Relaxed structures from a DFT study of interstitial H in amorphous InGaZnO4 of low density (4.75 g/cm³)

They can include metastable forms and reference structures, such as a clean host or a free molecule. Learned potentials proposed many of the starting structures, and made any amorphous part.

A periodic cell (Ga24HIn24O96Zn24, charge +1), relaxed in r2SCAN:
169
Lattice="13.6523 0 0 0 13.6523 0 0 0 13.6523" pbc="T T T"
In 12.942 12.612 0.13
O 6.108 0.561 0.214
Zn 7.868 5.124 0.177
O 13.331 10.477 0.421
O 9.77 5.193 0.592
O 1.676 6.575 0.623
In 10.928 9.949 0.65
O 11.532 7.947 0.707
In 2.046 1.892 0.753
O 8.761 9.597 0.878
O 7.506 6.975 1.087
O 6.748 3.901 1.159
Ga 0.555 5.202 1.179
In 5.351 7.741 1.195
O 11.203 12.058 1.215
Zn 9.53 13.019 1.151
Ga 7.323 10.738 1.267
O 4.115 2.088 1.441
O 1.741 3.812 1.466
O 3.508 8.754 1.548
Zn 5.008 0.221 1.749
Ga 2.084 7.683 2.021
O 8.185 11.971 2.227
O 3.774 12.499 2.163
O 6.033 9.857 2.253
Ga 0.121 10.369 2.349
O 13.609 12.357 2.283
Ga 9.843 5.045 2.393
O 0.535 8.549 2.367
In 4.005 10.479 2.589
O 9.487 0.487 2.738
O 13.372 5.767 2.721
In 12.299 7.618 2.671
O 1.678 1.339 2.781
Zn 8.317 7.216 2.774
Ga 6.529 4.325 2.9
O 1.852 10.787 3.037
In 1.897 12.974 2.973
Zn 10.615 1.874 3.078
In 3.328 3.257 3.097
O 10.354 6.716 3.058
O 12.099 9.931 3.13
O 6.356 0.516 3.163
O 10.691 3.689 3.183
Zn 11.946 12.815 3.246
O 8.103 5.262 3.337
O 5.591 7.397 3.26
O 4.791 4.786 3.392
Ga 7.951 13.335 3.401
O 2.513 6.564 3.45
O 12.238 1.116 3.765
Zn 6.646 8.997 3.872
In 0.33 2.265 4.141
Ga 4.248 6.47 4.098
O 6.957 3.165 4.311
O 1.876 3.688 4.438
O 8.362 8.16 4.395
Ga 5.952 1.651 4.502
In 0.879 5.53 4.488
O 4.142 1.982 4.631
O 3.763 10.076 4.732
Ga 2.074 10.754 4.917
Zn 11.209 4.028 5.007
O 12.218 7.627 4.971
Zn 12.404 9.713 5.047
O 13.107 4.013 5.13
In 10.179 7.186 5.147
O 11.367 12.499 5.127
O 2.082 12.626 5.069
O 8.096 12.877 5.154
In 7.914 4.666 5.528
O 6.309 9.498 5.68
O 0.641 10.038 5.666
O 9.932 5.186 5.838
O 4.045 7.22 5.768
Ga 9.679 12.238 5.822
O 0.224 1.154 6.014
Ga 4.577 9.013 6.045
O 5.906 0.952 6.213
In 11.801 0.649 6.254
Zn 7.519 7.901 6.27
O 0.92 6.362 6.365
Ga 4.204 1.785 6.494
O 11.287 2.64 6.469
O 6.881 6.094 6.611
Ga 1.512 13.553 6.558
O 9.374 10.735 6.759
Zn 13.253 3.193 6.857
O 9.42 7.917 6.9
O 12.063 9.509 6.983
O 9.724 0.078 7.054
In 7.538 0.152 7.149
O 8.186 3.365 7.133
In 12.974 7.508 7.063
Zn 7.468 10.315 7.113
O 2.786 1.017 7.326
O 4.96 3.202 7.369
In 2.534 7.351 7.422
Zn 10.02 3.589 7.642
O 3.836 9.041 7.712
In 0.314 10.363 7.753
O 0.871 12.389 7.805
O 6.975 11.995 7.906
Ga 6.665 3.069 8.116
O 6.945 8.663 8.144
O 0.867 8.429 8.182
In 10.732 10.507 8.348
O 11.593 6.598 8.421
O 12.12 0.656 8.537
O 0.427 3.073 8.498
Ga 9.939 7.445 8.537
O 2.819 5.716 8.611
Zn 4.167 4.413 8.664
In 6.755 6.541 8.676
O 7.253 1.477 8.837
Zn 10.247 0.094 8.91
Zn 1.911 1.759 8.931
O 11.115 3.777 9.178
Zn 1.331 4.699 9.183
Zn 5.2 9.079 9.159
O 12.58 11.041 9.212
O 6.179 4.484 9.278
O 8.751 6.335 9.424
Zn 12.453 2.403 9.579
O 10.193 8.93 9.606
O 9.704 11.921 9.626
In 13.297 12.894 9.601
O 2.959 3.198 9.712
Ga 11.729 5.375 9.837
In 7.245 11.606 9.876
O 5.405 7.273 10.052
O 1.117 0.507 10.222
O 13.491 5.311 10.328
O 5.428 10.578 10.301
O 9.972 0.85 10.631
In 8.016 1.362 10.807
O 6.912 13.271 11.094
Zn 6.38 4.209 11.176
Ga 9.048 6.258 11.24
Ga 9.599 9.515 11.241
O 8.007 10.35 11.33
O 13.291 2.668 11.415
O 10.808 5.793 11.416
Ga 3.114 3.289 11.511
In 10.35 12.57 11.593
O 12.448 12.982 11.749
Ga 0.701 1.215 11.852
Ga 0.094 4.413 11.918
Zn 5.658 6.972 11.864
O 7.452 5.704 11.989
Zn 6.078 10.152 11.999
O 7.294 2.762 12.061
O 1.948 4.63 12.067
O 4.734 3.744 12.18
O 9.215 7.895 12.152
O 10.717 10.54 12.287
O 2.434 1.827 12.368
Ga 7.052 12.998 12.898
O 6.285 8.554 13.034
O 8.911 13.172 13.039
Zn 3.002 5.76 13.177
Zn 11.289 6.193 13.376
O 4.712 6.384 13.413
O 12.964 5.044 13.457
Ga 8.055 8.236 13.509
H 0.041 9.802 13.487
O 6.375 11.408 13.51
O 0.542 0.581 13.599
In 5.743 2.555 13.585

A periodic cell (Ga24HIn24O96Zn24, charge +1), relaxed in HSE06:
169
Lattice="13.6523 0 0 0 13.6523 0 0 0 13.6523" pbc="T T T"
In 12.991 12.572 0.121
O 6.095 0.567 0.248
Zn 7.873 5.105 0.164
In 10.867 9.854 0.384
O 13.526 10.509 0.413
O 9.766 5.18 0.608
O 1.657 6.556 0.628
O 11.521 7.935 0.673
In 2.045 1.886 0.783
O 8.719 9.592 0.797
O 11.179 11.885 0.829
O 7.487 6.975 1.051
Zn 9.585 12.896 1.146
O 6.747 3.898 1.169
Ga 0.536 5.191 1.194
In 5.323 7.733 1.181
Ga 7.313 10.735 1.261
O 4.115 2.105 1.462
O 1.683 3.781 1.498
O 3.493 8.758 1.531
Zn 5.016 0.231 1.799
Ga 2.073 7.682 2.006
O 6.02 9.868 2.245
O 8.191 11.936 2.242
O 3.772 12.491 2.162
O 0.528 8.541 2.343
O 13.551 12.351 2.337
Ga 9.826 5.057 2.409
Ga 0.103 10.361 2.353
In 3.997 10.477 2.567
O 9.552 0.438 2.677
O 13.357 5.798 2.72
Zn 8.298 7.22 2.741
In 12.283 7.656 2.662
O 1.73 1.317 2.804
Zn 10.649 1.877 2.926
Ga 6.533 4.332 2.908
O 10.356 6.731 3.038
O 1.841 10.791 3.035
In 1.899 12.958 2.958
In 3.353 3.251 3.117
O 6.408 0.506 3.189
O 10.59 3.675 3.219
O 5.574 7.415 3.231
O 12.153 9.893 3.211
O 8.089 5.282 3.339
O 4.795 4.792 3.394
O 2.513 6.577 3.439
Ga 8.017 13.331 3.392
O 12.353 1.274 3.501
Zn 12.209 13.008 3.538
Zn 6.634 9.026 3.874
In 0.371 2.304 4.124
Ga 4.247 6.481 4.081
O 6.962 3.181 4.325
O 1.895 3.716 4.429
O 8.345 8.158 4.358
Ga 5.992 1.646 4.516
In 0.876 5.549 4.466
O 4.183 1.986 4.638
O 3.796 10.097 4.708
Ga 2.105 10.757 4.908
Zn 11.213 4.003 5.003
O 12.202 7.589 5.012
O 13.118 4.029 5.111
In 10.163 7.187 5.117
Zn 12.505 9.64 5.088
O 2.068 12.623 5.053
O 8.197 12.948 5.164
O 11.444 12.688 5.287
In 7.927 4.659 5.541
O 4.054 7.238 5.746
O 6.331 9.498 5.701
O 0.739 9.987 5.713
O 9.93 5.189 5.814
Ga 9.742 12.315 5.908
O 0.208 1.143 5.973
Ga 4.589 9.03 6.035
O 5.925 0.934 6.219
Zn 7.475 7.879 6.235
O 0.919 6.363 6.339
In 11.842 0.707 6.535
Ga 4.22 1.763 6.494
O 11.331 2.685 6.527
Ga 1.504 13.552 6.541
O 6.873 6.073 6.612
Zn 13.307 3.271 6.844
O 9.376 7.91 6.849
O 9.463 10.801 6.826
O 12.145 9.502 7.018
In 12.987 7.49 7.089
O 9.707 0.139 7.156
In 7.55 0.152 7.165
O 8.192 3.379 7.162
Zn 7.58 10.275 7.199
O 2.785 1.01 7.309
O 4.969 3.168 7.383
In 2.542 7.323 7.388
Zn 10.027 3.613 7.677
O 3.801 9.041 7.678
In 0.428 10.324 7.786
O 0.857 12.394 7.783
O 6.966 11.99 7.907
Ga 6.67 3.063 8.13
O 0.899 8.37 8.198
O 6.894 8.656 8.159
O 11.577 6.612 8.427
In 10.881 10.512 8.393
O 0.441 3.075 8.497
Ga 9.91 7.447 8.479
O 2.821 5.69 8.571
O 12.152 0.653 8.661
Zn 4.164 4.383 8.668
In 6.744 6.534 8.664
O 7.234 1.463 8.852
Zn 1.921 1.739 8.941
Zn 10.246 0.085 9.008
O 11.115 3.797 9.226
Zn 1.343 4.7 9.218
Zn 5.12 9.018 9.167
O 6.178 4.473 9.282
O 12.762 10.944 9.28
O 8.738 6.328 9.382
O 10.097 8.947 9.508
Zn 12.482 2.445 9.623
O 2.963 3.181 9.733
O 10.003 11.918 9.663
In 13.333 12.835 9.663
Ga 11.712 5.409 9.862
In 6.703 11.722 9.868
O 5.383 7.23 10.037
O 1.145 0.479 10.242
O 13.472 5.29 10.349
O 5.095 10.528 10.372
O 9.909 0.841 10.711
In 7.973 1.341 10.83
Ga 9.362 9.611 11.042
O 7.776 10.444 11.085
O 6.74 13.337 11.137
Zn 6.383 4.187 11.181
Ga 9.011 6.308 11.2
O 13.322 2.642 11.449
O 10.768 5.855 11.415
Ga 3.121 3.268 11.53
In 10.384 12.567 11.649
O 12.488 12.976 11.75
Ga 0.725 1.177 11.874
Ga 0.103 4.39 11.933
Zn 5.638 6.954 11.857
O 1.952 4.622 12.047
O 7.449 5.697 11.976
O 9.046 7.989 12.011
Zn 5.97 10.156 12.019
O 7.291 2.749 12.081
O 10.569 10.479 12.102
O 4.742 3.712 12.189
O 2.435 1.828 12.406
Ga 7.025 13.004 12.924
O 6.219 8.552 13.019
O 8.869 13.123 13.04
Zn 2.967 5.787 13.149
Zn 11.286 6.149 13.369
O 4.68 6.386 13.406
O 12.962 5.018 13.461
Ga 7.991 8.23 13.461
H 0.334 9.872 13.515
O 6.356 11.404 13.508
O 0.588 0.531 13.618
In 5.747 2.551 13.605

A periodic cell (Ga24HIn24O96Zn24, charge +1), relaxed in r2SCAN:
169
Lattice="13.6523 0 0 0 13.6523 0 0 0 13.6523" pbc="T T T"
Zn 7.675 5.185 0.192
In 10.947 9.641 0.21
O 6.167 0.525 0.288
In 12.78 12.814 0.302
O 1.778 6.517 0.595
O 11.416 7.675 0.607
O 12.639 10.735 0.614
O 9.682 5.276 0.7
H 9.847 6.239 0.744
In 2.095 1.834 0.766
O 8.819 9.611 0.809
O 7.538 7.028 1.052
Zn 9.434 13.502 1.094
O 6.719 3.889 1.183
Ga 0.653 5.175 1.183
In 5.345 7.754 1.18
Ga 7.448 10.809 1.308
O 1.846 3.792 1.418
O 4.149 2.056 1.468
O 3.526 8.778 1.477
O 11.307 13.633 1.552
Zn 4.983 0.179 1.765
Ga 2.041 7.763 1.916
O 0.431 8.588 1.991
O 3.705 12.474 2.084
O 8.359 12.097 2.156
O 6.105 9.938 2.258
Ga 13.592 10.392 2.26
O 13.58 12.354 2.422
O 8.97 1.04 2.609
Ga 9.809 4.959 2.576
In 12.296 7.605 2.637
In 4.002 10.483 2.551
O 13.399 5.776 2.668
O 1.67 1.326 2.817
Zn 10.728 1.689 2.793
Zn 8.261 7.207 2.79
Ga 6.472 4.312 2.925
O 10.343 6.692 3.02
O 1.795 10.696 2.995
In 1.873 12.931 2.985
In 3.331 3.251 3.097
O 10.757 3.57 3.088
O 5.587 7.445 3.237
O 6.191 0.317 3.288
O 4.74 4.841 3.349
O 8.056 5.248 3.336
O 12.117 9.747 3.272
O 2.444 6.728 3.438
Zn 12.036 13.041 3.365
Ga 7.927 13.405 3.375
Zn 6.662 9.06 3.879
O 12.193 1.284 4.026
Ga 4.194 6.537 4.044
In 0.392 2.292 4.229
O 6.869 3.159 4.333
O 1.878 3.775 4.399
O 8.367 8.15 4.388
Ga 5.904 1.608 4.502
In 0.834 5.59 4.485
O 4.106 1.995 4.668
O 3.799 10.063 4.681
Ga 2.069 10.672 4.856
Zn 11.202 3.833 4.957
O 12.288 7.459 5.013
In 10.215 7.14 5.122
Zn 12.514 9.584 5.113
O 2.086 12.545 5.065
O 8.162 12.871 5.109
O 13.105 4.046 5.165
O 11.424 12.535 5.17
In 7.904 4.612 5.556
O 9.919 5.115 5.647
O 4.066 7.225 5.747
O 6.347 9.483 5.71
O 0.764 9.86 5.731
Ga 9.732 12.247 5.822
Ga 4.595 9.024 6.024
O 0.318 1.14 6.061
O 5.917 0.956 6.232
Zn 7.504 7.863 6.242
In 11.869 0.696 6.264
O 0.978 6.279 6.414
Ga 4.215 1.779 6.527
O 11.337 2.674 6.578
O 6.887 6.06 6.625
Ga 1.566 13.492 6.561
O 9.443 10.753 6.789
Zn 13.274 3.297 6.905
O 9.409 7.848 6.86
O 9.729 0.117 7.032
O 12.149 9.43 7.021
In 7.57 0.129 7.099
In 13.03 7.428 7.107
O 8.211 3.34 7.181
Zn 7.577 10.254 7.188
O 2.84 0.948 7.358
O 4.989 3.206 7.369
In 2.583 7.313 7.415
Zn 10.019 3.47 7.749
O 3.838 9.042 7.688
In 0.451 10.272 7.803
O 0.924 12.321 7.799
O 6.951 11.972 7.858
Ga 6.672 3.023 8.135
O 6.934 8.64 8.176
O 0.918 8.322 8.255
In 10.874 10.512 8.34
O 11.597 6.55 8.425
O 12.182 0.62 8.547
O 0.464 3.078 8.527
Ga 9.952 7.429 8.5
Zn 4.205 4.391 8.685
O 2.878 5.707 8.65
In 6.778 6.512 8.68
O 7.227 1.412 8.835
Zn 10.283 0.089 8.866
Zn 1.925 1.717 8.931
Zn 1.381 4.698 9.186
Zn 5.161 9.018 9.166
O 11.131 3.72 9.264
O 6.221 4.45 9.303
O 12.733 10.932 9.269
O 8.778 6.321 9.42
O 10.151 8.942 9.521
Zn 12.496 2.34 9.601
O 9.958 11.931 9.603
In 13.348 12.828 9.595
O 3.033 3.123 9.692
Ga 11.761 5.334 9.832
In 6.697 11.731 9.829
O 5.405 7.23 10.046
O 1.168 0.441 10.216
O 13.515 5.274 10.354
O 5.091 10.528 10.368
O 9.958 0.902 10.56
In 8.002 1.329 10.805
Ga 9.37 9.672 11
O 7.756 10.428 11.052
O 6.737 13.336 11.125
Zn 6.429 4.175 11.195
Ga 9.063 6.343 11.232
O 13.36 2.574 11.418
O 10.834 5.856 11.393
Ga 3.183 3.192 11.489
In 10.424 12.668 11.541
O 12.484 13.09 11.806
Ga 0.737 1.085 11.873
Ga 0.226 4.29 11.876
Zn 5.63 6.938 11.852
O 2.051 4.58 12.007
O 7.494 5.712 11.985
O 9.129 8.036 12.043
Zn 5.968 10.169 12.011
O 7.332 2.732 12.093
O 10.515 10.591 12.109
O 4.778 3.697 12.195
O 2.478 1.766 12.368
Ga 7.06 12.983 12.898
O 6.226 8.554 12.996
O 8.911 13.227 12.953
Zn 11.715 6.213 13.081
Zn 3.103 5.633 13.201
O 13.102 4.936 13.42
O 4.813 6.296 13.446
Ga 7.999 8.314 13.45
O 6.462 11.372 13.51
O 0.658 0.502 13.635
In 5.773 2.501 13.605

A periodic cell (Ga24HIn24O96Zn24, charge +1), relaxed in HSE06:
169
Lattice="13.6523 0 0 0 13.6523 0 0 0 13.6523" pbc="T T T"
Zn 7.694 5.179 0.197
In 10.944 9.646 0.193
O 6.132 0.528 0.274
In 12.783 12.818 0.3
O 1.753 6.519 0.601
O 11.422 7.693 0.598
O 12.615 10.747 0.617
O 9.682 5.264 0.72
In 2.079 1.834 0.786
H 9.868 6.218 0.753
O 8.819 9.611 0.814
O 7.53 7.028 1.041
Zn 9.442 13.497 1.107
O 6.708 3.889 1.18
Ga 0.64 5.172 1.194
In 5.331 7.76 1.16
Ga 7.448 10.812 1.31
O 1.797 3.77 1.446
O 4.13 2.064 1.476
O 3.52 8.783 1.48
O 11.322 13.642 1.542
Zn 4.976 0.187 1.781
Ga 2.033 7.767 1.915
O 0.426 8.593 1.983
O 3.704 12.465 2.1
O 8.352 12.099 2.16
O 6.099 9.958 2.263
Ga 13.584 10.392 2.252
O 13.586 12.345 2.419
O 8.996 1.022 2.634
Ga 9.819 4.96 2.594
In 12.294 7.617 2.638
In 3.997 10.479 2.554
O 13.405 5.799 2.681
O 1.659 1.298 2.821
Zn 10.752 1.702 2.766
Zn 8.261 7.189 2.781
Ga 6.478 4.308 2.923
O 10.349 6.698 3.011
O 1.792 10.692 3
In 1.873 12.914 2.983
In 3.343 3.254 3.099
O 10.778 3.575 3.083
O 5.576 7.45 3.205
O 6.211 0.339 3.286
O 4.747 4.838 3.346
O 8.06 5.239 3.325
O 12.129 9.739 3.276
O 2.449 6.717 3.419
Zn 12.048 13.05 3.364
Ga 7.937 13.4 3.387
Zn 6.656 9.062 3.876
O 12.209 1.286 4.025
Ga 4.196 6.539 4.024
In 0.406 2.273 4.228
O 6.873 3.173 4.343
O 1.885 3.757 4.386
O 8.355 8.14 4.376
Ga 5.918 1.618 4.506
In 0.853 5.567 4.475
O 4.125 2.007 4.671
O 3.797 10.068 4.679
Ga 2.071 10.678 4.856
Zn 11.229 3.833 4.956
O 12.252 7.484 5.029
In 10.199 7.146 5.109
Zn 12.532 9.581 5.121
O 2.083 12.547 5.061
O 8.164 12.86 5.119
O 13.134 4.023 5.167
O 11.41 12.561 5.181
In 7.915 4.61 5.563
O 9.916 5.117 5.584
O 4.06 7.228 5.723
O 6.34 9.474 5.71
O 0.77 9.883 5.745
Ga 9.73 12.253 5.848
Ga 4.589 9.021 6.017
O 0.318 1.128 6.062
O 5.926 0.951 6.228
Zn 7.495 7.856 6.238
In 11.87 0.697 6.258
O 0.966 6.322 6.367
Ga 4.224 1.767 6.524
O 11.346 2.663 6.579
O 6.896 6.047 6.628
Ga 1.571 13.481 6.566
O 9.455 10.769 6.828
Zn 13.293 3.255 6.904
O 9.405 7.83 6.852
O 9.705 0.124 7.046
O 12.165 9.439 7.04
In 7.558 0.113 7.107
In 13.024 7.438 7.101
O 8.219 3.361 7.195
Zn 7.577 10.257 7.207
O 2.845 0.941 7.352
O 4.993 3.185 7.376
In 2.576 7.302 7.394
O 3.826 9.02 7.673
Zn 10.029 3.434 7.764
In 0.469 10.264 7.815
O 0.946 12.31 7.808
O 6.937 11.974 7.881
Ga 6.677 3.026 8.134
O 0.922 8.313 8.239
O 6.921 8.63 8.165
O 11.599 6.563 8.427
In 10.904 10.506 8.361
O 0.479 3.066 8.535
Ga 9.953 7.44 8.495
O 12.195 0.61 8.55
O 2.866 5.685 8.601
Zn 4.205 4.378 8.685
In 6.785 6.511 8.673
O 7.227 1.414 8.825
Zn 10.299 0.074 8.871
Zn 1.948 1.707 8.945
Zn 1.386 4.69 9.207
Zn 5.14 8.998 9.164
O 11.144 3.725 9.271
O 6.225 4.447 9.3
O 12.77 10.931 9.276
O 8.776 6.34 9.418
O 10.14 8.95 9.519
Zn 12.513 2.344 9.61
O 10.024 11.925 9.619
In 13.36 12.824 9.595
O 3.041 3.12 9.714
Ga 11.759 5.344 9.832
In 6.61 11.748 9.833
O 5.41 7.211 10.032
O 1.169 0.429 10.233
O 13.508 5.264 10.363
O 5.053 10.513 10.378
O 9.924 0.886 10.559
In 7.983 1.32 10.791
Ga 9.34 9.692 10.986
O 7.727 10.443 10.996
O 6.723 13.337 11.127
Zn 6.439 4.164 11.193
Ga 9.058 6.359 11.226
O 13.372 2.568 11.436
O 10.829 5.88 11.384
Ga 3.19 3.195 11.509
In 10.415 12.676 11.553
Zn 5.657 6.959 11.844
O 12.462 13.077 11.827
Ga 0.756 1.086 11.884
Ga 0.223 4.285 11.885
O 2.048 4.585 11.993
O 7.503 5.705 11.984
O 9.097 8.052 12.027
Zn 5.969 10.18 12.015
O 7.328 2.711 12.084
O 10.47 10.596 12.118
O 4.79 3.682 12.198
O 2.474 1.783 12.395
Ga 7.056 12.998 12.902
O 6.232 8.565 13.001
O 8.905 13.229 12.962
Zn 11.736 6.241 13.06
Zn 3.063 5.706 13.152
O 13.102 4.946 13.419
O 4.776 6.342 13.415
Ga 8.002 8.317 13.458
O 6.481 11.38 13.505
O 0.671 0.487 13.636
In 5.775 2.501 13.606

A periodic cell (Ga24HIn24O96Zn24, charge -1), relaxed in r2SCAN:
169
Lattice="13.6523 0 0 0 13.6523 0 0 0 13.6523" pbc="T T T"
Zn 7.877 5.121 0.172
In 10.994 9.599 0.18
O 6.206 0.566 0.33
In 12.744 12.809 0.325
O 9.759 5.066 0.602
O 1.739 6.546 0.6
O 11.51 7.694 0.632
O 12.667 10.733 0.612
In 1.987 1.864 0.746
O 8.85 9.612 0.788
O 6.698 3.985 1.107
O 7.521 6.98 1.063
Zn 9.421 13.497 1.137
Ga 0.611 5.195 1.178
In 5.362 7.711 1.174
O 4.012 1.978 1.343
Ga 7.478 10.798 1.286
O 1.823 3.822 1.405
O 3.551 8.777 1.481
O 11.29 13.63 1.588
Zn 4.985 0.204 1.785
Ga 2.062 7.766 1.933
O 3.702 12.468 2.041
O 0.459 8.599 2.076
O 8.392 12.063 2.17
O 6.134 9.962 2.261
Ga 13.598 10.398 2.278
Ga 9.843 4.938 2.415
O 13.58 12.355 2.439
In 4.035 10.491 2.542
In 12.282 7.61 2.636
O 8.928 1.006 2.67
O 13.413 5.799 2.694
O 1.61 1.311 2.798
H 5.653 2.508 2.767
Zn 8.158 7.025 2.843
Zn 10.669 1.704 2.861
Ga 6.502 4.014 2.947
O 1.817 10.714 2.996
In 1.891 12.937 2.973
In 3.42 3.229 3.064
O 10.773 3.58 3.107
O 10.369 6.629 3.052
O 5.616 7.47 3.239
O 8.092 5.097 3.315
O 12.12 9.773 3.292
O 6.125 0.113 3.375
O 4.808 4.819 3.429
O 2.507 6.726 3.437
Zn 12.047 13.057 3.387
Ga 7.89 13.333 3.404
Zn 6.71 9.071 3.863
O 12.187 1.294 4.046
Ga 4.262 6.501 4.051
In 0.408 2.308 4.218
O 1.919 3.769 4.334
Ga 5.87 1.629 4.384
O 8.355 8.075 4.378
In 0.903 5.59 4.461
O 7.01 3.097 4.555
O 4.046 1.938 4.68
O 3.822 10.08 4.679
Zn 11.229 3.882 4.935
Ga 2.091 10.684 4.851
O 12.28 7.489 5.046
In 10.219 7.104 5.114
Zn 12.528 9.589 5.123
O 2.095 12.557 5.064
O 8.175 12.792 5.128
O 13.145 4.071 5.153
O 11.45 12.549 5.205
In 7.943 4.625 5.581
O 4.098 7.235 5.745
O 6.379 9.504 5.7
O 0.793 9.865 5.734
O 9.978 5.106 5.815
Ga 9.76 12.254 5.857
Ga 4.626 9.033 6.008
O 0.333 1.165 6.059
O 5.899 0.923 6.158
Zn 7.524 7.881 6.245
In 11.87 0.74 6.261
O 1.002 6.312 6.385
Ga 4.238 1.74 6.515
O 11.367 2.718 6.57
O 6.9 6.088 6.627
Ga 1.574 13.511 6.556
O 9.437 7.881 6.844
O 9.473 10.764 6.83
Zn 13.295 3.331 6.895
In 7.542 0.142 7.046
O 9.708 0.156 7.017
O 12.184 9.461 7.039
In 13.043 7.435 7.108
Zn 7.6 10.273 7.2
O 8.231 3.454 7.3
O 2.851 0.935 7.386
O 4.977 3.175 7.388
In 2.607 7.321 7.4
Zn 10.078 3.679 7.674
O 3.863 9.06 7.675
In 0.477 10.28 7.804
O 0.902 12.339 7.782
O 6.96 11.988 7.865
Ga 6.67 3.048 8.141
O 6.952 8.66 8.177
O 0.944 8.328 8.252
In 10.913 10.524 8.369
O 12.165 0.66 8.536
O 0.469 3.111 8.523
O 11.61 6.607 8.46
Ga 9.951 7.46 8.493
O 2.875 5.715 8.644
Zn 4.186 4.378 8.682
In 6.774 6.511 8.676
O 7.176 1.401 8.805
Zn 10.254 0.165 8.852
Zn 1.91 1.735 8.927
O 11.151 3.797 9.238
Zn 1.381 4.72 9.247
Zn 5.185 9.036 9.159
O 6.179 4.465 9.318
O 12.783 10.919 9.304
O 8.775 6.352 9.405
O 10.143 8.968 9.528
Zn 12.48 2.401 9.568
O 10.044 11.993 9.584
In 13.309 12.849 9.569
O 2.993 3.151 9.706
In 6.679 11.773 9.832
Ga 11.746 5.393 9.887
O 5.418 7.258 10.041
O 1.104 0.476 10.204
O 13.507 5.313 10.373
O 5.113 10.53 10.387
O 9.907 0.924 10.563
In 7.952 1.371 10.769
Ga 9.37 9.665 11.029
O 7.791 10.493 11.03
O 6.724 13.36 11.145
Zn 6.362 4.21 11.225
Ga 9.046 6.337 11.224
O 13.273 2.622 11.411
O 10.786 5.823 11.437
Ga 3.113 3.206 11.51
In 10.404 12.693 11.544
O 12.465 13.129 11.807
Ga 0.613 1.108 11.858
Ga 0.136 4.338 11.919
Zn 5.676 6.964 11.852
O 1.979 4.605 12.004
O 7.47 5.728 11.974
O 9.114 8.039 12.034
Zn 6.039 10.162 12.016
O 7.275 2.744 12.07
O 10.533 10.602 12.108
O 4.716 3.696 12.204
O 2.356 1.786 12.336
Ga 7.069 13.023 12.921
O 6.28 8.558 13.014
O 8.923 13.228 12.984
Zn 3.041 5.671 13.175
Zn 11.302 5.946 13.392
O 4.733 6.364 13.386
O 13.013 4.92 13.476
Ga 8.05 8.251 13.507
O 6.482 11.396 13.506
O 0.561 0.537 13.629
In 5.744 2.541 13.642
